Relaxed structures from a DFT study of these cases:
- tris(dimethylamino)silane adsorbed on a full inhibitor layer of (dimethylamino)trimethylsilane (bound by SiMe3(NMe2) → SiC5H14N* + ½ H2; 1.9 per nm²) on bare Ru(0001)
- the reaction SiH(NMe2)3 → Si(NMe2)3* + H* (SiH(NMe2)3 = tris(dimethylamino)silane) at a full inhibitor layer of (dimethylamino)trimethylsilane (bound by SiMe3(NMe2) → SiC5H14N* + ½ H2; 1.9 per nm²) on bare Ru(0001)
- the reaction [C5H14NSi]* + SiH(NMe2)3 → NMe2* + [C5H14NSi]SiH(NMe2)2* (SiH(NMe2)3 = tris(dimethylamino)silane) at a full inhibitor layer of (dimethylamino)trimethylsilane (bound by SiMe3(NMe2) → SiC5H14N* + ½ H2; 1.9 per nm²) on bare Ru(0001)
- tris(dimethylamino)silane adsorbed on a full inhibitor layer of (dimethylamino)trimethylsilane (bound by SiMe3(NMe2) → SiC5H14N* + ½ H2; 1.9 per nm²), less one molecule per cell, on bare Ru(0001)
- the reaction SiH(NMe2)3 → Si(NMe2)3* + H* (SiH(NMe2)3 = tris(dimethylamino)silane) at a full inhibitor layer of (dimethylamino)trimethylsilane (bound by SiMe3(NMe2) → SiC5H14N* + ½ H2; 1.9 per nm²), less one molecule per cell, on bare Ru(0001)

They can include metastable forms and reference structures, such as a clean host or a free molecule. Learned potentials proposed many of the starting structures, and made any amorphous part.

A slab (C21H61N6Ru100Si4), relaxed in r2SCAN+rVV10 with the first 50 atoms held:
192
Lattice="13.485 0 0 -6.7425 11.6784 0 0 0 30" pbc="T T F"
Ru 0 1.557 6
Ru 2.697 1.557 6
Ru 5.394 1.557 6
Ru 8.091 1.557 6
Ru 10.788 1.557 6
Ru -1.349 3.893 6
Ru 1.348 3.893 6
Ru 4.045 3.893 6
Ru 6.742 3.893 6
Ru 9.439 3.893 6
Ru -2.697 6.229 6
Ru 0 6.229 6
Ru 2.697 6.229 6
Ru 5.394 6.229 6
Ru 8.091 6.229 6
Ru -4.046 8.564 6
Ru -1.349 8.564 6
Ru 1.348 8.564 6
Ru 4.045 8.564 6
Ru 6.742 8.564 6
Ru -5.394 10.9 6
Ru -2.697 10.9 6
Ru 0 10.9 6
Ru 2.697 10.9 6
Ru 5.394 10.9 6
Ru 1.348 0.779 8.126
Ru 4.045 0.779 8.126
Ru 6.742 0.779 8.126
Ru 9.439 0.779 8.126
Ru 12.136 0.779 8.126
Ru 0 3.114 8.126
Ru 2.697 3.114 8.126
Ru 5.394 3.114 8.126
Ru 8.091 3.114 8.126
Ru 10.788 3.114 8.126
Ru -1.349 5.45 8.126
Ru 1.348 5.45 8.126
Ru 4.045 5.45 8.126
Ru 6.742 5.45 8.126
Ru 9.439 5.45 8.126
Ru -2.697 7.786 8.126
Ru 0 7.786 8.126
Ru 2.697 7.786 8.126
Ru 5.394 7.786 8.126
Ru 8.091 7.786 8.126
Ru -4.046 10.121 8.126
Ru -1.349 10.121 8.126
Ru 1.348 10.121 8.126
Ru 4.045 10.121 8.126
Ru 6.742 10.121 8.126
Ru 5.404 1.565 10.245
Ru 1.35 3.885 10.242
Ru 4.048 3.896 10.245
Ru 9.44 3.884 10.245
Ru -2.687 6.223 10.246
Ru 8.075 6.223 10.247
Ru -4.053 8.572 10.236
Ru 4.04 8.563 10.243
Ru 6.731 8.565 10.235
Ru -5.375 10.899 10.209
Ru -2.689 10.892 10.235
Ru 0.014 1.551 10.265
Ru 2.68 1.552 10.268
Ru 8.089 1.558 10.252
Ru 10.791 1.559 10.265
Ru -1.34 3.892 10.255
Ru 6.743 3.905 10.256
Ru 0 6.226 10.253
Ru 2.697 6.233 10.259
Ru 5.4 6.224 10.263
Ru -1.341 8.567 10.251
Ru 1.349 8.571 10.266
Ru 0.007 10.89 10.255
Ru 2.692 10.893 10.258
Ru 5.393 10.907 10.261
Ru 4.063 0.807 12.287
Ru 6.726 0.818 12.274
Ru 9.469 0.801 12.293
Ru 12.083 0.782 12.311
Ru 2.737 3.112 12.296
Ru 5.37 3.089 12.289
Ru 8.101 3.087 12.292
Ru 10.769 3.106 12.293
Ru -1.343 5.457 12.274
Ru 1.367 5.464 12.287
Ru 4.033 5.455 12.289
Ru 9.472 5.462 12.295
Ru 8.118 7.726 12.322
Ru -2.715 7.797 12.287
Ru 0.008 7.768 12.313
Ru 2.727 7.768 12.291
Ru 5.373 7.801 12.286
Ru -4.047 10.123 12.335
Ru -1.386 10.144 12.344
Ru 4.069 10.116 12.291
Ru 6.731 10.1 12.311
Ru -0.007 3.162 12.399
Ru 6.71 5.434 12.406
Ru 1.359 10.142 12.396
Ru 1.34 0.805 12.511
C -5.311 10.834 13.763
C 9.18 6.936 14.041
H 7.115 10.344 14.049
H 9.578 5.849 14.162
H 0.278 7.329 14.389
H -3.468 7.531 14.474
C -1.632 10.402 14.465
N 0.097 3.338 14.613
H 0.872 5.305 14.634
H 9.151 0.467 14.659
Si 0.677 1.588 14.653
N 6.754 5.387 14.724
N 1.368 10.295 14.688
H 7.38 0.615 14.765
H 6.633 3.281 14.799
H 8.29 3.912 14.839
H 2.098 4.023 14.752
H -2.539 9.878 14.804
H -4.872 10.789 14.768
H -1.761 11.457 14.751
H 11.51 3.007 14.893
H -1.468 4.703 14.947
H 4.78 4.677 14.924
H 4.917 6.441 14.921
H 2.501 8.518 14.929
H 3.454 10.01 14.873
H 11.815 0.641 14.976
H 6.053 8.539 15.001
C 8.243 0.028 15.104
C 1.093 4.313 15.064
C -1.185 3.681 15.235
C 7.268 4.08 15.199
C 2.523 9.564 15.247
C 5.385 5.521 15.274
Si 7.809 6.754 15.296
C -0.147 7.79 15.304
Si -0.205 9.654 15.341
H -1.151 7.377 15.431
C 12.742 0.709 15.559
H 2.981 2.073 15.59
C 6.761 8.22 15.769
H 6.292 11.366 15.81
C 2.065 1.605 15.955
H 7.426 9.065 15.975
H 0.481 7.415 16.119
H 8.322 0.117 16.196
H 2.318 0.579 16.235
H 1.074 4.414 16.159
H -1.113 3.632 16.333
H 7.255 4.027 16.295
H 2.531 9.617 16.346
H 5.401 5.51 16.373
H 12.515 1.231 16.495
H 9.416 5.477 16.737
H 6.217 7.996 16.692
H 9.932 1.904 16.886
H 1.742 2.121 16.866
C 8.634 6.223 16.903
C -0.251 10.073 17.175
H 9.106 7.1 17.357
H -0.336 11.144 17.366
H 6.138 1.964 17.459
H 9.191 3.355 17.593
H 7.927 5.809 17.627
H -1.142 9.6 17.601
H 0.613 9.695 17.729
C 9.607 2.375 17.825
H 2.851 11.419 18.053
H 5.113 4.021 18.264
H 10.504 2.523 18.443
N 8.627 1.56 18.519
H 4.547 0.634 18.574
Si 6.988 2.04 18.68
H 5.931 5.503 18.79
C 9.158 0.272 18.911
C 5.767 4.444 19.031
N 7.024 3.723 19.075
H 1.629 11.327 19.333
C 4.883 0.457 19.597
H 9.956 0.385 19.658
N 6.214 0.991 19.793
H -1.881 11.052 19.774
H 8.19 5.285 19.871
H 5.23 4.408 19.992
H 8.836 3.656 20.124
C 7.919 4.245 20.091
H 4.156 0.92 20.28
C 6.708 0.813 21.142
H 7.464 4.229 21.093
H 7.701 1.255 21.248
H 0.043 11.426 21.401
H 6.046 1.284 21.882

A slab (C21H61N6Ru100Si4), relaxed in r2SCAN+rVV10 with the first 50 atoms held:
192
Lattice="13.485 0 0 -6.7425 11.6784 0 0 0 30" pbc="T T F"
Ru 0 1.557 6
Ru 2.697 1.557 6
Ru 5.394 1.557 6
Ru 8.091 1.557 6
Ru 10.788 1.557 6
Ru -1.349 3.893 6
Ru 1.348 3.893 6
Ru 4.045 3.893 6
Ru 6.742 3.893 6
Ru 9.439 3.893 6
Ru -2.697 6.229 6
Ru 0 6.229 6
Ru 2.697 6.229 6
Ru 5.394 6.229 6
Ru 8.091 6.229 6
Ru -4.046 8.564 6
Ru -1.349 8.564 6
Ru 1.348 8.564 6
Ru 4.045 8.564 6
Ru 6.742 8.564 6
Ru -5.394 10.9 6
Ru -2.697 10.9 6
Ru 0 10.9 6
Ru 2.697 10.9 6
Ru 5.394 10.9 6
Ru 1.348 0.779 8.126
Ru 4.045 0.779 8.126
Ru 6.742 0.779 8.126
Ru 9.439 0.779 8.126
Ru 12.136 0.779 8.126
Ru 0 3.114 8.126
Ru 2.697 3.114 8.126
Ru 5.394 3.114 8.126
Ru 8.091 3.114 8.126
Ru 10.788 3.114 8.126
Ru -1.349 5.45 8.126
Ru 1.348 5.45 8.126
Ru 4.045 5.45 8.126
Ru 6.742 5.45 8.126
Ru 9.439 5.45 8.126
Ru -2.697 7.786 8.126
Ru 0 7.786 8.126
Ru 2.697 7.786 8.126
Ru 5.394 7.786 8.126
Ru 8.091 7.786 8.126
Ru -4.046 10.121 8.126
Ru -1.349 10.121 8.126
Ru 1.348 10.121 8.126
Ru 4.045 10.121 8.126
Ru 6.742 10.121 8.126
Ru 2.694 1.564 10.25
Ru 4.051 3.901 10.248
Ru 9.444 3.892 10.249
Ru 0.004 6.22 10.249
Ru 8.079 6.228 10.249
Ru -1.343 8.561 10.25
Ru 4.037 8.565 10.246
Ru 6.737 8.561 10.247
Ru 0.008 10.891 10.249
Ru 0.003 1.569 10.25
Ru 5.398 1.564 10.254
Ru 8.09 1.561 10.252
Ru 10.785 1.553 10.25
Ru -1.334 3.891 10.257
Ru 1.344 3.889 10.261
Ru 6.739 3.904 10.255
Ru -2.693 6.223 10.254
Ru 2.696 6.227 10.26
Ru 5.401 6.224 10.259
Ru -4.059 8.555 10.254
Ru 1.346 8.571 10.261
Ru -5.396 10.915 10.252
Ru -2.684 10.893 10.252
Ru 2.689 10.891 10.255
Ru 5.387 10.901 10.256
Ru 1.345 0.749 12.335
Ru 4.06 0.799 12.281
Ru 6.736 0.818 12.276
Ru 9.463 0.793 12.29
Ru 12.107 0.752 12.278
Ru 2.732 3.131 12.308
Ru 5.394 3.095 12.29
Ru 8.099 3.085 12.29
Ru 10.767 3.122 12.288
Ru 9.482 5.434 12.274
Ru -1.364 5.454 12.289
Ru 1.375 5.466 12.294
Ru 4.02 5.462 12.295
Ru -2.688 7.767 12.284
Ru 0.003 7.751 12.311
Ru 2.71 7.753 12.291
Ru 5.369 7.801 12.303
Ru 8.12 7.794 12.334
Ru -4.047 10.122 12.278
Ru -1.372 10.147 12.334
Ru 4.069 10.126 12.29
Ru 6.718 10.12 12.284
Ru -0.009 3.105 12.402
Ru 6.761 5.444 12.397
Ru 1.345 10.138 12.388
C 1.307 0.325 14.434
C 8.572 7.93 14.421
C -1.687 10.45 14.435
H 3.006 3.536 14.545
H 0.207 7.32 14.471
H 7.924 3.497 14.602
H 9.232 0.354 14.652
N -0.11 3.001 14.704
H 11.254 3.049 14.665
N 6.937 5.375 14.689
H -3.922 7.524 14.684
H 4.912 7.72 14.686
N 1.333 10.254 14.662
H -6.271 11.348 14.725
H -1.795 11.51 14.714
H 7.479 0.612 14.814
H 11.953 1.421 14.815
H 9.011 4.897 14.773
H 2.349 8.4 14.838
H -4.935 8.973 14.776
H 3.396 9.832 14.817
H -2.592 9.93 14.788
H -4.509 11.509 14.771
H 5.573 3.776 14.856
H 0.927 4.84 14.925
H -0.84 4.969 14.898
H 4.831 5.381 14.96
C -1.419 2.466 15.129
C 8.045 4.483 15.084
C 1.568 11.641 15.113
C 2.442 9.433 15.185
C 0.001 4.365 15.26
C 5.703 4.792 15.251
H -1.325 7.467 15.338
C -0.289 7.819 15.327
Si -0.268 9.686 15.325
Si 1.206 1.918 15.355
C 2.793 2.899 15.422
Si 7.257 7.042 15.364
H 5.822 9.038 15.417
H 3.639 2.214 15.526
C 5.635 7.961 15.48
H 8.431 0.009 16.203
H 11.949 2.528 16.22
H 8.054 4.323 16.171
H 0.214 7.428 16.218
H 2.786 3.571 16.289
H 5.76 4.731 16.348
H 2.463 9.448 16.282
H -0.028 4.351 16.361
H 5.145 7.756 16.44
H 3.053 6.607 16.684
H 4.517 10.783 16.928
C 7.846 6.791 17.139
C -0.287 10.181 17.147
C 0.77 1.563 17.156
H 8.837 6.334 17.189
H -0.083 0.889 17.251
H -0.428 11.254 17.291
H 1.996 7.742 17.544
H 1.629 1.062 17.612
H 7.923 7.779 17.602
H -1.136 9.678 17.62
H 0.567 2.46 17.749
C 2.595 6.839 17.659
H 0.613 9.877 17.693
H 7.161 6.2 17.753
H 6.597 9.769 17.836
H 1.909 6.012 17.901
H 3.067 10.783 17.951
C 4.155 10.845 17.966
H 4.836 5.427 18.12
H 11.175 0.16 18.35
N 3.579 7.019 18.702
N 4.711 9.798 18.792
C 6.157 9.855 18.841
C 4.304 5.805 19.003
H 3.624 5.008 19.339
H 6.501 10.807 19.267
Si 3.85 8.505 19.529
H 6.554 9.045 19.455
H 5.037 5.981 19.791
H 0.255 8.645 19.808
H 1.358 7.261 19.915
N 2.301 9.138 19.925
H 1.274 10.98 20
C 1.182 8.277 20.265
H 3.017 11.075 20.317
C 2.125 10.472 20.473
H 4.74 8.084 20.646
H 1.02 8.239 21.351
H 1.926 10.434 21.553

A slab (C21H61N6Ru100Si4), relaxed in r2SCAN+rVV10 with the first 50 atoms held:
192
Lattice="13.485 0 0 -6.7425 11.6784 0 0 0 30" pbc="T T F"
Ru 0 1.557 6
Ru 2.697 1.557 6
Ru 5.394 1.557 6
Ru 8.091 1.557 6
Ru 10.788 1.557 6
Ru -1.349 3.893 6
Ru 1.348 3.893 6
Ru 4.045 3.893 6
Ru 6.742 3.893 6
Ru 9.439 3.893 6
Ru -2.697 6.229 6
Ru 0 6.229 6
Ru 2.697 6.229 6
Ru 5.394 6.229 6
Ru 8.091 6.229 6
Ru -4.046 8.564 6
Ru -1.349 8.564 6
Ru 1.348 8.564 6
Ru 4.045 8.564 6
Ru 6.742 8.564 6
Ru -5.394 10.9 6
Ru -2.697 10.9 6
Ru 0 10.9 6
Ru 2.697 10.9 6
Ru 5.394 10.9 6
Ru 1.348 0.779 8.126
Ru 4.045 0.779 8.126
Ru 6.742 0.779 8.126
Ru 9.439 0.779 8.126
Ru 12.136 0.779 8.126
Ru 0 3.114 8.126
Ru 2.697 3.114 8.126
Ru 5.394 3.114 8.126
Ru 8.091 3.114 8.126
Ru 10.788 3.114 8.126
Ru -1.349 5.45 8.126
Ru 1.348 5.45 8.126
Ru 4.045 5.45 8.126
Ru 6.742 5.45 8.126
Ru 9.439 5.45 8.126
Ru -2.697 7.786 8.126
Ru 0 7.786 8.126
Ru 2.697 7.786 8.126
Ru 5.394 7.786 8.126
Ru 8.091 7.786 8.126
Ru -4.046 10.121 8.126
Ru -1.349 10.121 8.126
Ru 1.348 10.121 8.126
Ru 4.045 10.121 8.126
Ru 6.742 10.121 8.126
Ru 8.09 1.561 10.25
Ru 4.051 3.902 10.249
Ru 9.444 3.892 10.248
Ru 0.004 6.22 10.249
Ru 8.079 6.227 10.247
Ru -1.343 8.561 10.248
Ru 4.036 8.565 10.248
Ru 0.009 10.89 10.249
Ru 0.004 1.569 10.251
Ru 2.694 1.563 10.251
Ru 5.397 1.564 10.254
Ru 10.785 1.553 10.25
Ru -1.335 3.891 10.256
Ru 1.343 3.888 10.261
Ru 6.739 3.903 10.254
Ru -2.694 6.223 10.253
Ru 2.696 6.228 10.258
Ru 5.4 6.224 10.261
Ru -4.058 8.556 10.252
Ru 1.347 8.572 10.263
Ru 6.737 8.561 10.251
Ru -5.396 10.914 10.253
Ru -2.684 10.894 10.253
Ru 2.689 10.89 10.256
Ru 5.387 10.9 10.255
Ru 1.342 0.748 12.336
Ru 4.06 0.797 12.283
Ru 6.736 0.819 12.276
Ru 9.463 0.795 12.289
Ru 12.106 0.753 12.277
Ru 2.731 3.131 12.31
Ru 5.396 3.096 12.29
Ru 8.1 3.085 12.287
Ru 10.766 3.122 12.287
Ru 9.482 5.437 12.274
Ru -1.366 5.457 12.288
Ru 1.375 5.467 12.293
Ru 4.016 5.46 12.293
Ru -2.686 7.764 12.282
Ru 0.004 7.752 12.311
Ru 2.704 7.755 12.291
Ru 5.366 7.8 12.311
Ru 8.124 7.794 12.332
Ru -4.045 10.121 12.278
Ru -1.373 10.145 12.331
Ru 4.063 10.131 12.29
Ru 6.718 10.123 12.283
Ru -0.012 3.106 12.4
Ru 6.763 5.44 12.394
Ru 1.346 10.141 12.397
C 1.279 0.334 14.44
C 8.521 7.952 14.43
C -1.714 10.446 14.424
H 3.009 3.52 14.514
H 0.255 7.348 14.478
H 4.871 7.706 14.483
H 7.981 3.532 14.628
H 9.152 0.431 14.66
N -0.124 3.016 14.7
H 11.241 3.071 14.661
N 6.935 5.378 14.677
H -3.98 7.55 14.717
N 1.308 10.296 14.687
H -6.307 11.363 14.725
H -1.836 11.503 14.707
H 7.39 0.64 14.79
H 11.934 1.441 14.813
H 9.023 4.969 14.765
H -4.997 8.998 14.776
H -2.613 9.913 14.773
H 3.379 9.939 14.85
H -4.545 11.51 14.782
H 5.615 3.742 14.856
H 0.917 4.853 14.914
H -0.849 4.987 14.883
H 2.378 8.48 14.939
H 4.83 5.328 14.954
C 8.235 0.019 15.113
C -1.434 2.485 15.126
C 8.071 4.53 15.088
C -0.011 4.382 15.249
C 5.72 4.763 15.245
C 2.44 9.528 15.242
Si 7.184 7.062 15.333
H -1.309 7.458 15.295
C -0.281 7.831 15.318
C 5.531 7.924 15.346
Si -0.292 9.696 15.324
Si 1.188 1.931 15.353
C 2.779 2.905 15.403
H 5.678 9.007 15.366
H 3.621 2.22 15.538
H 8.336 0.089 16.205
H 11.935 2.551 16.217
H 8.088 4.397 16.178
H 0.2 7.447 16.224
H 4.957 7.635 16.235
H 2.761 3.599 16.25
H -0.041 4.374 16.349
H 5.786 4.714 16.341
H 2.468 9.594 16.34
H 2.705 6.331 16.561
C 7.674 6.869 17.144
C -0.363 10.179 17.146
C 0.768 1.607 17.165
H -0.094 0.947 17.286
H 8.651 6.398 17.271
H 4.875 10.318 17.314
H -0.484 11.254 17.298
H 2.137 7.727 17.491
H 1.627 1.101 17.617
C 2.446 6.684 17.571
H 7.75 7.873 17.573
H -1.238 9.69 17.585
H 0.589 2.517 17.744
H 4.248 4.726 17.736
H 6.94 6.32 17.742
H 0.509 9.849 17.716
H 1.577 6.096 17.91
H 5.884 9.145 18.166
C 5.135 9.925 18.307
H 2.632 10.862 18.281
N 3.571 6.573 18.472
C 3.997 5.207 18.688
H 5.595 10.742 18.879
N 3.97 9.395 18.986
H 3.216 4.591 19.163
C 2.959 10.4 19.223
H 4.882 5.181 19.327
Si 3.957 7.8 19.615
H 2.088 9.958 19.707
H 3.338 11.211 19.864
H 5.352 7.472 20.032
H 1.792 6.082 20.284
N 2.829 7.79 20.909
C 1.895 6.715 21.164
H 0.903 7.113 21.412
H 3.743 9.443 21.82
H 2.212 6.082 22.006
C 2.997 8.677 22.042
H 2.057 9.187 22.291
H 3.326 8.134 22.938

A slab (C21H61N6Ru100Si4), relaxed in r2SCAN+rVV10 with the first 50 atoms held:
192
Lattice="13.485 0 0 -6.7425 11.6784 0 0 0 30" pbc="T T F"
Ru 0 1.557 6
Ru 2.697 1.557 6
Ru 5.394 1.557 6
Ru 8.091 1.557 6
Ru 10.788 1.557 6
Ru -1.349 3.893 6
Ru 1.348 3.893 6
Ru 4.045 3.893 6
Ru 6.742 3.893 6
Ru 9.439 3.893 6
Ru -2.697 6.229 6
Ru 0 6.229 6
Ru 2.697 6.229 6
Ru 5.394 6.229 6
Ru 8.091 6.229 6
Ru -4.046 8.564 6
Ru -1.349 8.564 6
Ru 1.348 8.564 6
Ru 4.045 8.564 6
Ru 6.742 8.564 6
Ru -5.394 10.9 6
Ru -2.697 10.9 6
Ru 0 10.9 6
Ru 2.697 10.9 6
Ru 5.394 10.9 6
Ru 1.348 0.779 8.126
Ru 4.045 0.779 8.126
Ru 6.742 0.779 8.126
Ru 9.439 0.779 8.126
Ru 12.136 0.779 8.126
Ru 0 3.114 8.126
Ru 2.697 3.114 8.126
Ru 5.394 3.114 8.126
Ru 8.091 3.114 8.126
Ru 10.788 3.114 8.126
Ru -1.349 5.45 8.126
Ru 1.348 5.45 8.126
Ru 4.045 5.45 8.126
Ru 6.742 5.45 8.126
Ru 9.439 5.45 8.126
Ru -2.697 7.786 8.126
Ru 0 7.786 8.126
Ru 2.697 7.786 8.126
Ru 5.394 7.786 8.126
Ru 8.091 7.786 8.126
Ru -4.046 10.121 8.126
Ru -1.349 10.121 8.126
Ru 1.348 10.121 8.126
Ru 4.045 10.121 8.126
Ru 6.742 10.121 8.126
Ru 0.007 1.568 10.25
Ru 2.694 1.566 10.24
Ru 5.397 1.569 10.247
Ru 4.047 3.893 10.25
Ru 9.439 3.888 10.248
Ru -2.686 6.221 10.246
Ru -1.339 8.56 10.24
Ru 4.044 8.566 10.248
Ru 6.735 8.558 10.24
Ru 5.384 10.895 10.244
Ru 8.093 1.559 10.252
Ru 10.783 1.561 10.251
Ru -1.338 3.888 10.254
Ru 1.347 3.885 10.26
Ru 6.742 3.904 10.255
Ru 0 6.229 10.252
Ru 2.698 6.227 10.258
Ru 5.402 6.231 10.261
Ru 8.078 6.23 10.251
Ru -4.057 8.57 10.253
Ru 1.341 8.57 10.263
Ru -5.382 10.908 10.251
Ru -2.696 10.885 10.253
Ru 0.006 10.886 10.252
Ru 2.69 10.894 10.252
Ru 12.129 0.748 12.293
Ru 1.306 0.755 12.338
Ru 4.032 0.773 12.298
Ru 6.718 0.799 12.297
Ru 9.448 0.808 12.291
Ru 2.723 3.12 12.294
Ru 5.361 3.13 12.288
Ru 8.112 3.094 12.293
Ru 10.76 3.11 12.292
Ru 4.028 5.445 12.296
Ru -1.315 5.464 12.287
Ru 1.357 5.473 12.296
Ru 9.472 5.454 12.296
Ru -2.7 7.796 12.303
Ru -0.002 7.763 12.298
Ru 2.712 7.767 12.294
Ru 5.372 7.804 12.293
Ru 8.135 7.758 12.338
Ru -4.044 10.122 12.3
Ru 4.052 10.085 12.284
Ru 6.756 10.114 12.299
Ru -1.347 10.169 12.34
Ru 0.007 3.145 12.407
Ru 6.711 5.441 12.411
Ru 1.386 10.104 12.41
C 0.037 0.226 14.024
C 9.234 6.925 14.028
H 12.383 0.46 14.143
C -1.159 11.492 14.053
H 6.334 0.695 14.167
H 9.597 5.823 14.152
H 4.663 0.25 14.493
H -3.393 7.492 14.457
H 6.842 10.881 14.456
N 0.031 3.104 14.735
N 6.756 5.469 14.75
N 1.398 10.198 14.739
H 8.557 0.609 14.82
H 6.545 3.373 14.844
H -1.634 4.392 14.842
H 3.235 11.23 14.786
H 11.438 2.671 14.893
H 8.225 3.933 14.875
H 1.944 4.015 14.892
H 0.576 5.136 14.915
H -0.952 7.959 14.873
H 3.048 1.954 15.01
H 4.75 4.857 14.97
H 4.973 6.611 14.951
H 1.485 8.091 14.987
H 6.197 8.657 14.951
H 3.05 8.912 14.989
C -1.325 3.418 15.24
C 7.214 4.148 15.237
C 2.222 11.341 15.191
Si 0.598 1.466 15.296
C 0.928 4.156 15.264
C 5.401 5.673 15.308
Si 7.866 6.807 15.289
C 2.009 8.987 15.324
Si -0.327 10.368 15.286
C 6.911 8.351 15.72
C -1.058 8.696 15.676
C 2.405 1.482 15.757
H 7.638 9.163 15.833
H 2.726 0.439 15.851
H -2.131 8.831 15.854
H -1.339 3.463 16.337
H 7.202 4.104 16.335
H 2.727 5.884 16.344
H 2.284 11.377 16.288
H 0.932 4.155 16.363
H 5.424 5.671 16.408
H 1.996 9.037 16.423
H -0.613 8.292 16.592
H 2.548 1.97 16.726
H 6.389 8.229 16.674
H 12.103 0.942 16.756
H 9.331 5.425 16.799
H 6.731 0.635 16.852
C -0.304 1.049 16.895
C 8.658 6.277 16.914
C -0.321 11.27 16.942
H 1.528 6.868 17.194
H 0.077 0.087 17.254
C 2.462 6.323 17.316
H 9.255 7.116 17.289
H -1.341 11.264 17.34
H 3.712 3.977 17.479
H 3.255 7.041 17.575
H -0.13 1.786 17.683
H 7.924 6.032 17.687
H 0.319 10.787 17.686
N 2.317 5.309 18.34
H -1.874 7.191 18.291
C 3.484 4.457 18.441
H -0.072 3.956 18.571
H -1.878 5.454 18.608
H 4.373 5.035 18.734
H 0.165 8.509 18.893
C -1.528 6.415 18.985
N -0.083 6.425 19.084
H 3.325 3.677 19.186
Si 0.842 4.978 19.154
C 0.439 7.686 19.568
H 1.528 7.652 19.628
H -2.013 6.601 19.955
H 0.05 7.939 20.565
H -0.259 2.886 20.656
N 1.29 4.294 20.665
H 2.885 5.616 20.967
C 0.483 3.301 21.34
C 2.304 4.874 21.518
H 1.105 2.475 21.708
H 2.999 4.107 21.886
H -0.05 3.722 22.205
H 1.866 5.368 22.397
